Relaxed structures from a DFT study of S on Si's site at the single Shockley stacking fault (3,1) on (0001) in SiC (P63mc); 4H polytype

They can include metastable forms, forms that only their symmetry keeps from distorting, and reference structures, such as a clean host or a free molecule. Many lattices were held, and may come from another functional. Learned potentials proposed many of the starting structures, and made any amorphous part.

A periodic cell with the fault and a point defect at one site (144 C, 1 S and 143 Si atoms), relaxed in r2SCAN:
288
Lattice="9.2277 -5.3276 0 0 10.6552 0 -1.538 -0.8879 30.2142" pbc="T T T"
C 4.614 -2.664 1.888
C 7.689 -2.664 1.889
C -0.001 -0.001 1.889
C 3.076 0 1.889
C 6.152 -0.001 1.888
C 1.538 2.664 1.888
C 4.614 2.664 1.889
C 7.689 2.663 1.888
C 0 5.328 1.888
C 3.076 5.328 1.888
C 6.151 5.327 1.888
C 1.538 7.991 1.889
Si 7.688 -4.44 2.506
Si 3.076 -1.777 2.507
Si 6.151 -1.776 2.507
Si 1.538 0.888 2.505
Si 4.615 0.887 2.506
Si 7.689 0.888 2.507
Si -0.001 3.553 2.506
Si 3.076 3.553 2.506
Si 6.151 3.551 2.507
Si 1.537 6.215 2.507
Si 4.613 6.215 2.507
Si -0.001 8.878 2.506
C 7.686 -4.441 4.393
C 3.076 -1.779 4.393
C 6.15 -1.777 4.394
C 1.537 0.887 4.39
C 4.615 0.887 4.393
C 7.688 0.887 4.394
C -0.003 3.553 4.393
C 3.076 3.553 4.393
C 6.151 3.551 4.394
C 1.536 6.214 4.394
C 4.612 6.215 4.394
C -0.003 8.876 4.393
Si 6.148 -3.552 5.021
Si 1.536 -0.892 5.013
Si 4.613 -0.889 5.02
Si 7.686 -0.888 5.021
Si -0.004 1.776 5.013
Si 3.077 1.776 5.013
Si 6.153 1.776 5.021
Si 1.536 4.439 5.02
Si 4.615 4.44 5.021
Si 7.688 4.438 5.02
Si -0.002 7.1 5.021
Si 3.074 7.099 5.021
C 6.145 -3.55 6.915
C 1.536 -0.894 6.902
C 4.611 -0.889 6.915
C 7.683 -0.887 6.915
C -0.006 1.777 6.902
C 3.078 1.777 6.902
C 6.155 1.778 6.914
C 1.536 4.437 6.915
C 4.617 4.441 6.914
C 7.689 4.439 6.915
C -0.001 7.096 6.915
C 3.074 7.097 6.914
Si 7.683 -4.436 7.525
Si 3.072 -1.784 7.525
Si 6.148 -1.776 7.54
Si 1.536 0.887 7.496
Si 4.617 0.892 7.525
Si 7.688 0.887 7.542
Si -0.008 3.552 7.525
Si 3.081 3.552 7.525
Si 6.153 3.552 7.54
Si 1.536 6.211 7.54
Si 4.612 6.214 7.542
Si 0 8.872 7.525
C 7.683 -4.434 9.411
C 3.072 -1.786 9.411
C 6.147 -1.775 9.433
C 1.537 0.887 9.374
C 4.619 0.894 9.411
C 7.689 0.887 9.436
C -0.01 3.553 9.411
C 3.084 3.553 9.411
C 6.154 3.553 9.433
C 1.537 6.211 9.433
C 4.613 6.214 9.436
C 0.002 8.87 9.411
Si -0.005 -0.003 9.982
Si 3.079 -0.003 9.982
Si 1.537 2.667 9.982
Si 4.609 -2.662 10.063
Si 7.687 -2.663 10.056
Si 6.146 0.001 10.063
Si 4.615 2.664 10.056
Si 7.693 2.666 10.063
Si 0 5.322 10.063
Si 3.075 5.322 10.063
Si 6.156 5.329 10.063
Si 1.537 7.988 10.057
C 0.041 0.024 11.873
C 3.035 0.023 11.872
C 1.537 2.616 11.872
C 7.685 -2.661 11.956
C 4.597 -2.648 11.962
C 6.129 0.006 11.962
C 4.618 2.666 11.956
C 7.707 2.68 11.962
C 0.005 5.304 11.962
C 3.07 5.304 11.962
C 6.174 5.334 11.962
C 1.538 7.985 11.956
S 1.538 0.888 12.378
Si 7.7 -4.418 12.612
Si 3.051 -1.779 12.612
Si 6.142 -1.771 12.601
Si 4.603 0.91 12.612
Si 7.689 0.888 12.601
Si -0.014 3.532 12.612
Si 3.09 3.531 12.612
Si 6.161 3.557 12.601
Si 1.538 6.204 12.601
Si 4.613 6.215 12.601
Si 0.024 8.877 12.612
C 7.705 -4.436 14.489
C 3.066 -1.765 14.489
C 6.15 -1.775 14.484
C 4.599 0.892 14.489
C 7.69 0.888 14.484
C 0.004 3.538 14.489
C 3.072 3.537 14.489
C 6.154 3.553 14.484
C 1.538 6.213 14.484
C 4.614 6.215 14.484
C 0.011 8.89 14.489
C 1.538 0.888 14.86
Si 6.158 -3.552 15.117
Si 4.607 -0.884 15.117
Si 7.692 -0.893 15.118
Si 6.146 1.777 15.118
Si 1.538 4.431 15.117
Si 4.612 4.435 15.118
Si 7.698 4.444 15.117
Si 0.003 7.108 15.118
Si 3.073 7.108 15.117
Si 1.539 -0.861 15.185
Si 0.024 1.763 15.185
Si 3.053 1.763 15.185
C 6.149 -3.547 17.005
C 4.61 -0.885 17.005
C 7.685 -0.887 17.005
C 6.156 1.781 17.005
C 1.538 4.435 17.005
C 4.62 4.441 17.005
C 7.696 4.443 17.005
C 0.003 7.099 17.005
C 3.075 7.099 17.005
C 1.539 -0.927 17.067
C -0.034 1.796 17.067
C 3.111 1.796 17.068
Si 4.61 -2.663 17.635
Si 6.15 0.004 17.635
Si 7.695 2.665 17.635
Si -0.001 5.324 17.635
Si 3.078 5.324 17.635
Si 6.156 5.332 17.635
Si 7.676 -2.655 17.664
Si 0.007 0.004 17.652
Si 3.071 0.003 17.652
Si 1.539 2.658 17.652
Si 4.629 2.673 17.664
Si 1.539 7.975 17.664
C 4.61 -2.664 19.53
C 0 0 19.543
C 3.078 0 19.544
C 6.151 0.005 19.53
C 1.539 2.666 19.544
C 7.695 2.665 19.53
C -0.002 5.325 19.53
C 3.079 5.325 19.53
C 6.155 5.332 19.53
C 7.677 -2.656 19.551
C 4.628 2.672 19.551
C 1.539 7.976 19.551
Si 6.148 -3.549 20.164
Si 1.539 -0.892 20.162
Si 4.614 -0.887 20.161
Si 7.686 -0.885 20.164
Si -0.004 1.779 20.162
Si 3.081 1.779 20.162
Si 6.157 1.779 20.164
Si 1.538 4.44 20.161
Si 4.619 4.443 20.164
Si 7.691 4.441 20.161
Si 0 7.099 20.164
Si 3.077 7.098 20.164
C 6.15 -3.553 22.056
C 1.539 -0.889 22.055
C 4.616 -0.889 22.054
C 7.69 -0.885 22.056
C -0.001 1.777 22.055
C 3.077 1.777 22.055
C 6.154 1.775 22.056
C 1.538 4.442 22.054
C 4.614 4.442 22.056
C 7.688 4.439 22.054
C -0.002 7.102 22.056
C 3.078 7.102 22.056
Si 4.614 -2.664 22.675
Si 7.689 -2.663 22.673
Si 0 0 22.672
Si 3.077 0 22.673
Si 6.153 0 22.675
Si 1.538 2.664 22.673
Si 4.615 2.665 22.673
Si 7.69 2.664 22.676
Si 0 5.328 22.675
Si 3.076 5.328 22.675
Si 6.152 5.328 22.676
Si 1.538 7.991 22.673
C 4.614 -2.664 24.561
C 7.689 -2.664 24.56
C 0 0 24.56
C 3.076 0 24.56
C 6.152 0 24.561
C 1.538 2.664 24.56
C 4.614 2.664 24.56
C 7.69 2.664 24.562
C 0 5.328 24.561
C 3.076 5.328 24.561
C 6.152 5.328 24.561
C 1.538 7.991 24.56
Si 7.69 -4.439 25.186
Si 3.076 -1.776 25.186
Si 6.152 -1.776 25.187
Si 1.538 0.888 25.185
Si 4.614 0.888 25.186
Si 7.69 0.888 25.187
Si 0 3.552 25.186
Si 3.076 3.552 25.186
Si 6.152 3.552 25.187
Si 1.538 6.215 25.187
Si 4.614 6.216 25.187
Si 0 8.88 25.186
C 7.69 -4.44 27.079
C 3.076 -1.776 27.079
C 6.152 -1.776 27.079
C 1.538 0.888 27.079
C 4.614 0.888 27.079
C 7.69 0.888 27.079
C 0 3.552 27.079
C 3.076 3.552 27.079
C 6.152 3.552 27.08
C 1.538 6.216 27.079
C 4.614 6.216 27.079
C 0 8.88 27.079
Si 4.614 -2.664 27.698
Si 7.69 -2.664 27.697
Si 0 0 27.698
Si 3.076 0 27.697
Si 6.152 0 27.697
Si 1.538 2.664 27.697
Si 4.614 2.664 27.698
Si 7.69 2.664 27.698
Si 0 5.328 27.698
Si 3.076 5.328 27.698
Si 6.152 5.328 27.698
Si 1.538 7.991 27.698
C 4.614 -2.664 29.585
C 7.69 -2.664 29.584
C 0 0 29.585
C 3.076 0 29.584
C 6.152 0 29.584
C 1.539 2.664 29.584
C 4.614 2.664 29.584
C 7.69 2.664 29.584
C 0 5.328 29.584
C 3.076 5.328 29.584
C 6.152 5.328 29.584
C 1.538 7.991 29.584
Si 3.076 -3.552 30.21
Si 6.152 -3.552 30.21
Si -1.538 -0.888 30.21
Si 1.539 -0.888 30.21
Si 4.614 -0.888 30.21
Si 0 1.777 30.21
Si 3.076 1.776 30.21
Si 6.152 1.776 30.21
Si -1.538 4.44 30.21
Si 1.538 4.44 30.21
Si 4.614 4.44 30.21
Si 0 7.104 30.21

A periodic cell with the fault and a point defect at one site (144 C, 1 S and 143 Si atoms), relaxed in r2SCAN:
288
Lattice="9.2277 -5.3276 0 0 10.6552 0 -1.538 -0.8879 30.2142" pbc="T T T"
Si 9.226 -5.328 0.002
Si 7.688 -2.664 0.002
Si 3.074 0 0.002
Si 6.149 0 0.002
Si 9.226 0 0.002
Si 1.536 2.664 0.002
Si 4.612 2.663 0.002
Si 7.688 2.664 0.002
Si 3.074 5.327 0.002
Si 6.15 5.327 0.002
Si 1.536 7.991 0.002
Si 4.612 7.991 0.002
C 4.609 -2.666 1.895
C 7.685 -2.665 1.895
C -0.005 -0.002 1.895
C 3.071 -0.002 1.895
C 6.146 -0.001 1.894
C 1.533 2.662 1.895
C 4.609 2.662 1.895
C 7.685 2.662 1.895
C -0.005 5.326 1.895
C 3.071 5.325 1.894
C 6.147 5.326 1.895
C 1.534 7.99 1.895
Si 7.684 -4.441 2.519
Si 3.071 -1.778 2.52
Si 6.146 -1.777 2.519
Si 1.533 0.886 2.519
Si 4.608 0.886 2.52
Si 7.683 0.885 2.519
Si 3.071 3.549 2.52
Si 6.146 3.549 2.52
Si -0.005 3.55 2.519
Si 1.533 6.213 2.519
Si 4.607 6.213 2.519
Si -0.005 8.877 2.519
C 7.681 -4.442 4.404
C 3.068 -1.779 4.406
C 6.143 -1.778 4.405
C 1.53 0.885 4.406
C 4.605 0.885 4.408
C 7.679 0.882 4.405
C -0.007 3.548 4.406
C 3.068 3.547 4.408
C 6.142 3.548 4.406
C 1.531 6.211 4.405
C 4.603 6.211 4.405
C -0.008 8.875 4.405
Si 6.139 -3.554 5.033
Si 1.529 -0.891 5.037
Si 4.605 -0.891 5.039
Si 7.682 -0.894 5.038
Si -0.008 1.772 5.037
Si 3.066 1.771 5.042
Si 6.142 1.772 5.04
Si 1.53 4.435 5.039
Si 4.604 4.436 5.04
Si 7.68 4.435 5.035
Si -0.01 7.096 5.033
Si 3.066 7.101 5.038
C 6.132 -3.554 6.919
C 1.526 -0.893 6.93
C 4.603 -0.891 6.934
C 7.681 -0.897 6.934
C -0.011 1.77 6.929
C 3.061 1.769 6.938
C 6.14 1.771 6.935
C 1.529 4.434 6.934
C 4.602 4.434 6.935
C 7.678 4.435 6.924
C -0.013 7.09 6.919
C 3.062 7.102 6.934
Si 7.669 -4.44 7.543
Si -0.012 8.863 7.543
Si 3.063 -1.776 7.557
Si 6.14 -1.783 7.554
Si 1.52 0.879 7.563
Si 4.602 0.884 7.56
Si 7.679 0.88 7.555
Si -0.007 3.543 7.557
Si 3.065 3.545 7.56
Si 6.145 3.549 7.558
Si 1.524 6.211 7.554
Si 4.6 6.213 7.555
C 7.657 -4.431 9.407
C 6.138 -1.782 9.442
C 7.677 0.875 9.441
C 6.146 3.55 9.445
C 1.525 6.21 9.442
C 4.595 6.213 9.441
C -0.01 8.849 9.407
C 3.063 -1.771 9.454
C 1.501 0.869 9.464
C 4.598 0.884 9.456
C -0.003 3.541 9.455
C 3.062 3.542 9.456
Si 4.6 -2.666 10.07
Si 7.677 -2.679 10.066
Si -0.083 -0.046 10.078
Si 3.045 0.008 10.064
Si 6.143 -0.01 10.074
Si 1.528 2.635 10.064
Si 4.612 2.665 10.076
Si 7.685 2.656 10.078
Si -0.01 5.319 10.07
Si 3.061 5.327 10.073
Si 6.142 5.329 10.078
Si 1.517 7.99 10.066
C -0.317 -0.181 11.831
C 7.677 -2.682 11.962
C 4.587 -2.642 11.966
C 6.15 -0.024 11.968
C 3.114 0.051 12.009
C 7.66 2.59 11.971
C 1.6 2.673 12.01
C 4.621 2.67 11.972
C 0.004 5.295 11.966
C 3.052 5.341 11.968
C 6.072 5.34 11.971
C 1.514 7.992 11.962
Si 7.651 -4.481 12.554
Si 3.042 -1.784 12.598
Si 6.142 -1.787 12.589
Si 7.683 0.85 12.591
Si 4.669 0.914 12.612
Si -0.025 3.528 12.598
Si 3.124 3.588 12.612
Si 6.161 3.558 12.581
Si 1.522 6.215 12.589
Si 4.576 6.23 12.591
Si -0.056 8.869 12.554
S 1.753 1.013 12.692
C 7.697 -4.438 14.463
C 3.081 -1.766 14.477
C 6.159 -1.773 14.478
C 1.619 0.936 14.489
C 4.645 0.899 14.492
C 7.703 0.884 14.482
C 0.01 3.553 14.477
C 3.1 3.575 14.492
C 6.165 3.561 14.478
C 1.543 6.222 14.478
C 4.616 6.231 14.482
C 0.004 8.887 14.463
Si 6.162 -3.548 15.098
Si 1.54 -0.9 15.085
Si 4.629 -0.881 15.105
Si 7.695 -0.884 15.107
Si -0.011 1.786 15.085
Si 3.144 1.816 15.132
Si 6.18 1.788 15.111
Si 7.703 4.448 15.096
Si 1.551 4.451 15.105
Si 4.637 4.46 15.111
Si 0.008 7.112 15.098
Si 3.081 7.109 15.107
C 6.166 -3.544 16.989
C 1.551 -0.866 16.974
C 4.627 -0.88 16.991
C 7.704 -0.883 16.992
C 0.025 1.778 16.974
C 3.103 1.793 17.007
C 6.171 1.786 16.998
C 1.55 4.448 16.992
C 7.703 4.449 16.989
C 4.631 4.452 16.998
C 0.013 7.114 16.989
C 3.087 7.114 16.992
Si 4.628 -2.656 17.621
Si 7.705 -2.658 17.616
Si 0.011 0.007 17.616
Si 3.093 0.012 17.62
Si 6.166 0.008 17.623
Si 1.556 2.674 17.621
Si 4.638 2.679 17.635
Si 7.706 2.675 17.624
Si 0.013 5.338 17.621
Si 3.089 5.337 17.623
Si 6.168 5.338 17.624
Si 1.55 8.004 17.615
C 4.626 -2.657 19.513
C 7.704 -2.659 19.509
C 0.012 0.008 19.51
C 3.087 0.007 19.512
C 6.163 0.007 19.515
C 1.549 2.671 19.513
C 4.629 2.673 19.522
C 7.702 2.672 19.516
C 0.011 5.336 19.514
C 3.086 5.335 19.515
C 6.164 5.335 19.516
C 1.549 8.003 19.509
Si 6.164 -3.545 20.143
Si 1.548 -0.879 20.143
Si 4.624 -0.881 20.144
Si 7.702 -0.882 20.142
Si 0.012 1.782 20.143
Si 3.087 1.783 20.144
Si 6.165 1.783 20.148
Si 1.548 4.447 20.144
Si 4.625 4.449 20.148
Si 7.701 4.447 20.145
Si 0.011 7.112 20.143
Si 3.086 7.112 20.142
C 6.16 -3.546 22.036
C 1.546 -0.883 22.036
C 4.621 -0.883 22.036
C 7.698 -0.884 22.035
C 0.008 1.78 22.036
C 3.084 1.781 22.037
C 6.161 1.78 22.039
C 1.546 4.444 22.036
C 4.622 4.446 22.039
C 7.698 4.445 22.037
C 0.009 7.109 22.036
C 3.083 7.109 22.035
Si 4.621 -2.659 22.661
Si 7.697 -2.659 22.661
Si 0.008 0.005 22.662
Si 3.083 0.005 22.662
Si 6.16 0.004 22.662
Si 1.545 2.668 22.662
Si 4.622 2.669 22.662
Si 7.698 2.669 22.662
Si 0.008 5.332 22.661
Si 3.083 5.333 22.662
Si 6.16 5.333 22.662
Si 1.545 7.997 22.662
C 4.619 -2.661 24.548
C 7.695 -2.661 24.548
C 0.005 0.003 24.548
C 3.081 0.003 24.548
C 6.157 0.003 24.548
C 1.543 2.667 24.548
C 4.619 2.667 24.548
C 7.695 2.667 24.549
C 0.005 5.331 24.548
C 3.08 5.331 24.548
C 6.157 5.331 24.549
C 1.543 7.995 24.548
Si 7.694 -4.437 25.18
Si 3.08 -1.773 25.18
Si 6.156 -1.773 25.18
Si 1.543 0.891 25.18
Si 4.618 0.891 25.18
Si 7.694 0.891 25.18
Si 0.004 3.555 25.18
Si 3.08 3.555 25.18
Si 6.156 3.555 25.18
Si 1.542 6.219 25.18
Si 4.618 6.219 25.18
Si 0.005 8.883 25.18
C 7.691 -4.438 27.073
C 3.077 -1.774 27.073
C 6.153 -1.775 27.073
C 1.539 0.889 27.073
C 4.615 0.889 27.073
C 7.691 0.889 27.073
C 0.001 3.553 27.073
C 3.077 3.553 27.073
C 6.153 3.553 27.073
C 1.539 6.217 27.073
C 4.615 6.217 27.073
C 0.002 8.881 27.073
Si 4.615 -2.663 27.698
Si 7.691 -2.662 27.698
Si 0.001 0.001 27.698
Si 3.077 0.001 27.697
Si 6.153 0.001 27.698
Si 1.539 2.665 27.698
Si 4.615 2.665 27.698
Si 7.691 2.665 27.698
Si 0.001 5.329 27.698
Si 3.077 5.329 27.698
Si 6.153 5.329 27.698
Si 1.539 7.993 27.698
C 4.612 -2.664 29.585
C 7.689 -2.664 29.585
C -0.001 0 29.585
C 3.074 0 29.584
C 6.15 0 29.585
C 1.537 2.664 29.584
C 4.612 2.664 29.585
C 7.688 2.664 29.585
C -0.001 5.328 29.585
C 3.075 5.328 29.585
C 6.15 5.328 29.585
C 1.537 7.992 29.585

A periodic cell with the fault and a point defect at one site (144 C, 1 S and 143 Si atoms), relaxed in r2SCAN:
288
Lattice="9.2277 -5.3276 0 0 10.6552 0 -1.538 -0.8879 30.2142" pbc="T T T"
Si 4.616 -2.663 0
Si 7.692 -2.663 0
Si 0.002 0 0
Si 3.077 0.001 0
Si 6.154 0 0
Si 1.54 2.664 0
Si 4.616 2.664 0
Si 7.692 2.664 0
Si 0.002 5.328 0
Si 3.078 5.328 0
Si 6.154 5.328 0
Si 1.54 7.992 0
C 4.618 -2.664 1.893
C 7.694 -2.664 1.893
C 0.004 0 1.893
C 3.08 0 1.893
C 6.156 -0.001 1.893
C 1.542 2.663 1.893
C 4.618 2.664 1.893
C 7.694 2.663 1.893
C 0.004 5.327 1.893
C 3.08 5.327 1.893
C 6.156 5.327 1.893
C 1.542 7.991 1.893
Si 7.694 -4.44 2.518
Si 3.08 -1.777 2.517
Si 6.156 -1.777 2.518
Si 1.542 0.887 2.517
Si 4.618 0.887 2.517
Si 7.694 0.887 2.517
Si 0.004 3.551 2.518
Si 3.08 3.551 2.517
Si 6.156 3.551 2.517
Si 1.542 6.215 2.517
Si 4.619 6.215 2.517
Si 0.004 8.879 2.517
C 7.696 -4.442 4.405
C 3.081 -1.779 4.403
C 6.158 -1.778 4.405
C 1.543 0.886 4.404
C 4.62 0.886 4.403
C 7.696 0.885 4.404
C 0.006 3.549 4.405
C 3.081 3.549 4.404
C 6.158 3.55 4.403
C 1.543 6.213 4.403
C 4.621 6.213 4.404
C 0.006 8.878 4.404
Si 6.158 -3.554 5.037
Si 1.544 -0.89 5.035
Si 4.62 -0.89 5.034
Si 7.696 -0.891 5.037
Si 0.006 1.773 5.038
Si 3.081 1.773 5.035
Si 6.159 1.774 5.033
Si 1.543 4.437 5.035
Si 4.619 4.437 5.035
Si 7.695 4.438 5.035
Si 0.006 7.102 5.035
Si 3.082 7.1 5.033
C 6.158 -3.556 6.931
C 1.545 -0.892 6.928
C 4.619 -0.891 6.924
C 7.696 -0.892 6.931
C 0.008 1.771 6.933
C 3.082 1.772 6.928
C 6.161 1.773 6.923
C 1.543 4.435 6.929
C 4.619 4.434 6.929
C 7.696 4.437 6.929
C 0.007 7.101 6.929
C 3.083 7.096 6.923
Si 3.083 -1.784 7.55
Si 4.624 0.885 7.55
Si 7.696 -4.443 7.555
Si 6.155 -1.778 7.553
Si 1.55 0.881 7.556
Si 7.697 0.886 7.552
Si 0.006 3.548 7.555
Si 3.081 3.546 7.551
Si 6.158 3.546 7.551
Si 1.546 6.212 7.551
Si 4.619 6.21 7.552
Si 0.007 8.878 7.551
C 7.701 -4.445 9.449
C 3.083 -1.79 9.423
C 6.155 -1.778 9.439
C 4.629 0.889 9.423
C 7.701 0.886 9.438
C 0.011 3.544 9.449
C 3.08 3.544 9.443
C 6.16 3.547 9.439
C 1.546 6.211 9.439
C 4.621 6.207 9.438
C 0.009 8.879 9.444
C 1.562 0.874 9.451
Si 4.616 -2.67 10.074
Si 7.689 -2.664 10.071
Si 0.026 0.001 10.05
Si 3.118 -0.024 10.104
Si 6.158 0.001 10.074
Si 1.55 2.64 10.05
Si 4.624 2.651 10.067
Si 7.699 2.663 10.066
Si 0.008 5.328 10.072
Si 3.081 5.32 10.067
Si 6.156 5.32 10.072
Si 1.554 7.989 10.067
C 3.222 -0.084 11.907
C 4.626 -2.704 11.966
C 7.68 -2.658 11.962
C -0.038 0.011 11.977
C 6.192 0.009 11.966
C 4.629 2.649 11.961
C 1.509 2.69 11.977
C 7.71 2.683 11.962
C 0.008 5.339 11.965
C 3.069 5.3 11.962
C 6.146 5.314 11.966
C 1.558 7.985 11.961
Si 7.648 -4.417 12.608
Si 3.103 -1.757 12.563
Si 6.142 -1.771 12.58
Si 4.611 0.855 12.563
Si 7.706 0.897 12.586
Si 3.11 3.531 12.594
Si 6.159 3.546 12.587
Si -0.041 3.576 12.608
Si 1.546 6.211 12.587
Si 4.613 6.196 12.586
Si 0.034 8.859 12.594
S 1.116 1.131 12.774
C 7.668 -4.44 14.489
C 3.081 -1.78 14.466
C 6.147 -1.774 14.476
C 1.504 0.907 14.514
C 4.62 0.885 14.466
C 7.692 0.897 14.476
C 3.073 3.546 14.474
C 6.151 3.55 14.475
C -0.011 3.57 14.489
C 1.539 6.216 14.475
C 4.607 6.209 14.477
C 0.003 8.884 14.474
Si 6.134 -3.548 15.107
Si 1.551 -0.916 15.089
Si 4.609 -0.886 15.096
Si 7.677 -0.875 15.107
Si -0.049 1.803 15.116
Si 3.106 1.778 15.089
Si 6.151 1.775 15.096
Si 1.532 4.445 15.104
Si 4.615 4.439 15.102
Si 7.682 4.441 15.104
Si 0 7.102 15.102
Si 3.075 7.104 15.096
C 6.14 -3.548 16.994
C 1.53 -0.875 16.976
C 4.607 -0.885 16.988
C 7.679 -0.882 16.994
C -0.02 1.786 17.001
C 3.06 1.774 16.976
C 6.144 1.778 16.987
C 1.533 4.442 16.989
C 4.606 4.441 16.988
C 7.683 4.441 16.989
C -0.006 7.107 16.988
C 3.069 7.107 16.987
Si 4.604 -2.66 17.621
Si 7.674 -2.656 17.629
Si -0.011 0.007 17.617
Si 3.07 0.002 17.615
Si 6.142 0.004 17.621
Si 1.525 2.668 17.617
Si 4.605 2.665 17.615
Si 7.682 2.666 17.619
Si -0.007 5.331 17.62
Si 3.069 5.331 17.619
Si 6.144 5.33 17.62
Si 1.531 7.996 17.615
C 4.606 -2.661 19.514
C 7.68 -2.659 19.519
C -0.007 0.002 19.51
C 3.068 0.003 19.509
C 6.144 0.003 19.514
C 1.531 2.666 19.51
C 4.604 2.665 19.508
C 7.682 2.666 19.512
C -0.007 5.33 19.512
C 3.069 5.331 19.512
C 6.145 5.33 19.512
C 1.531 7.997 19.508
Si 6.143 -3.55 20.144
Si 1.531 -0.884 20.141
Si 4.606 -0.885 20.142
Si 7.682 -0.884 20.144
Si -0.008 1.779 20.141
Si 3.068 1.777 20.141
Si 6.144 1.778 20.141
Si 1.532 4.442 20.141
Si 4.606 4.441 20.14
Si 7.683 4.442 20.141
Si -0.007 7.107 20.14
Si 3.069 7.107 20.141
C 6.144 -3.55 22.036
C 1.532 -0.886 22.034
C 4.607 -0.886 22.035
C 7.683 -0.885 22.036
C -0.006 1.778 22.034
C 3.069 1.777 22.034
C 6.145 1.778 22.034
C 1.531 4.441 22.034
C 4.607 4.441 22.033
C 7.684 4.442 22.034
C -0.006 7.106 22.033
C 3.069 7.105 22.034
Si 4.607 -2.662 22.66
Si 7.683 -2.662 22.66
Si -0.006 0.002 22.659
Si 3.07 0.002 22.659
Si 6.145 0.002 22.66
Si 1.532 2.665 22.659
Si 4.607 2.665 22.659
Si 7.684 2.666 22.659
Si -0.006 5.33 22.659
Si 3.07 5.329 22.659
Si 6.145 5.329 22.659
Si 1.532 7.993 22.659
C 4.609 -2.662 24.547
C 7.685 -2.663 24.546
C -0.004 0.001 24.546
C 3.071 0.001 24.546
C 6.147 0.002 24.547
C 1.534 2.665 24.546
C 4.609 2.665 24.546
C 7.686 2.665 24.546
C -0.004 5.329 24.546
C 3.072 5.329 24.546
C 6.147 5.329 24.546
C 1.534 7.993 24.546
Si 7.686 -4.439 25.178
Si 3.072 -1.775 25.178
Si 6.148 -1.775 25.178
Si 1.534 0.889 25.178
Si 4.61 0.889 25.178
Si 7.686 0.889 25.178
Si -0.004 3.553 25.178
Si 3.072 3.553 25.178
Si 6.148 3.553 25.178
Si 1.534 6.217 25.178
Si 4.61 6.217 25.178
Si -0.004 8.88 25.178
C 7.688 -4.439 27.071
C 3.074 -1.775 27.071
C 6.15 -1.775 27.071
C 1.536 0.889 27.071
C 4.612 0.889 27.071
C 7.688 0.889 27.071
C -0.002 3.553 27.071
C 3.074 3.553 27.071
C 6.15 3.553 27.071
C 1.536 6.217 27.071
C 4.612 6.216 27.071
C -0.002 8.88 27.071
Si 4.613 -2.663 27.696
Si 7.689 -2.663 27.695
Si -0.001 0.001 27.696
Si 3.075 0.001 27.696
Si 6.151 0.001 27.696
Si 1.537 2.665 27.696
Si 4.613 2.665 27.696
Si 7.688 2.665 27.696
Si -0.001 5.329 27.696
Si 3.075 5.329 27.696
Si 6.151 5.328 27.695
Si 1.537 7.992 27.696
C 4.615 -2.663 29.583
C 7.691 -2.663 29.583
C 0.001 0.001 29.583
C 3.077 0.001 29.583
C 6.153 0.001 29.583
C 1.539 2.664 29.583
C 4.615 2.664 29.583
C 7.691 2.664 29.583
C 0.001 5.328 29.583
C 3.077 5.328 29.583
C 6.153 5.328 29.583
C 1.539 7.992 29.583
